Relaxed point defects in Ag2CrO4 (Pnma)

Each is one defect in a periodic cell, named by the atoms that it adds and removes. Nearby atoms may have rearranged, and its site needn't be the most stable one. Unless it was free, the lattice is the bulk crystal's, which may come from another functional.

One interstitial He atom (Ag16Cr8HeO32), relaxed in r2SCAN with the lattice free:
57
Lattice="0.1507 7.1468 5.7555 -0.091 -6.8387 5.3673 9.9346 -0.2876 -16.6298" pbc="T T T"
O 8.458 1.216 -12.334
Ag 9.511 -4.289 -11.615
O 8.458 -2.125 -11.583
Ag 10.016 3.223 -11.168
Ag 10.072 6.691 -10.796
O 8.933 -4.375 -9.272
O 8.711 -0.046 -9.193
O 9.024 2.621 -9.05
O 6.541 1.519 -8.808
Cr 8.079 -5.626 -8.592
Ag 8.612 -2.226 -8.496
Cr 8.159 1.326 -8.467
Ag 8.717 4.762 -8.234
O 8.376 1.222 -6.822
O 6.174 -3.412 -6.446
O 6.025 -0.737 -6.377
O 6.381 3.591 -6.303
O 8.435 -1.973 -6.09
Ag 6.248 -5.587 -5.787
Cr 6.799 -2.063 -5.741
Cr 6.967 4.942 -5.556
Ag 6.362 1.42 -5.536
O 4.103 0.661 -4.769
O 6.538 -2.101 -4.113
O 6.64 4.899 -3.939
O 8.737 0.107 -3.523
O 6.601 1.711 -3.163
Ag 4.856 -6.967 -2.909
Ag 4.943 -3.434 -2.898
Ag 4.973 0.1 -2.717
Ag 5.076 3.526 -2.679
O 3.475 -1.583 -2.217
O 1.245 -0.079 -1.803
O 3.426 -4.858 -1.672
O 3.537 2.074 -1.438
O 6.136 -0.565 -0.851
Cr 3.178 -4.886 -0.039
Ag 3.782 -1.347 0.118
Cr 3.247 2.037 0.19
Ag 3.863 5.629 0.257
O 1.64 1.798 0.503
O 3.768 -3.525 0.672
O 4.127 0.779 0.847
O 3.734 3.442 0.907
O 1.666 -1.314 1.269
Ag 1.343 -4.807 2.678
Cr 1.846 -1.381 2.899
Ag 1.446 2.194 2.881
Cr 2.021 5.789 3.116
O 3.468 -1.548 3.285
O 0.973 -2.673 3.471
O 1.132 4.419 3.456
O 1.294 0.015 3.592
Ag 0.067 0.112 5.531
O 1.7 2.124 6.07
He 1.013 -2.653 6.22
O 1.844 -0.7 6.892

One interstitial H atom (Ag16Cr8HO32, net moment 1 μB), relaxed in r2SCAN with the lattice free:
57
Lattice="0.0268 7.0534 5.6363 -0.028 -6.8826 5.4246 10.0181 0.2962 16.5894" pbc="T T T"
H 0.242 0.028 2.906
O 1.143 -0.041 3.324
Ag 0.053 -3.345 5.48
Ag 0.056 0.076 5.561
Ag 0.061 3.564 5.599
O 1.58 1.848 5.962
O 1.57 -1.419 6.749
Ag 1.621 -4.678 8.171
Cr 1.876 5.453 8.304
Cr 1.854 -1.403 8.375
Ag 1.375 2.141 8.382
O 3.486 -1.554 8.716
O 1.292 -0.006 9.037
O 1.03 -2.677 9.061
O 0.988 4.232 9.086
O 3.601 2.06 9.59
Ag -0.002 0.2 11.01
Cr 3.202 -4.941 11.134
Ag 3.731 -1.425 11.073
Ag 3.668 5.565 11.146
Cr 3.23 2.042 11.196
O 1.574 1.966 11.444
O 3.934 -6.262 11.817
O 3.776 -3.579 11.869
O 3.94 0.724 11.904
O 3.81 3.407 11.93
O 1.516 -1.404 12.113
O 6.549 -1.729 12.557
O 6.526 1.873 13.426
Ag 5.029 -3.242 13.799
Ag 4.975 0.21 13.873
Ag 5.061 3.726 13.872
O 3.456 -1.474 14.265
O 3.596 2.149 15.157
O 8.503 1.789 15.331
O 6.256 -2.941 15.75
O 6.11 -0.263 15.799
O 6.283 4.027 15.844
O 6.11 6.707 15.923
O 8.5 -1.49 16.157
Ag 6.349 -5.091 16.474
Cr 6.859 -1.581 16.467
Ag 6.381 1.874 16.558
Cr 6.877 5.386 16.575
O 6.542 -1.608 18.089
O 8.89 -3.817 18.418
O 9.04 3.194 18.581
O 8.87 0.501 18.656
O 6.615 2.011 18.922
Cr 8.147 -5.111 19.14
Ag 8.58 -1.75 19.339
Cr 8.241 1.922 19.277
Ag 5.047 0.327 19.385
Ag 8.698 5.305 19.418
O 8.516 1.943 20.896
O 8.489 -1.386 21.687
O 8.758 0.565 24.089
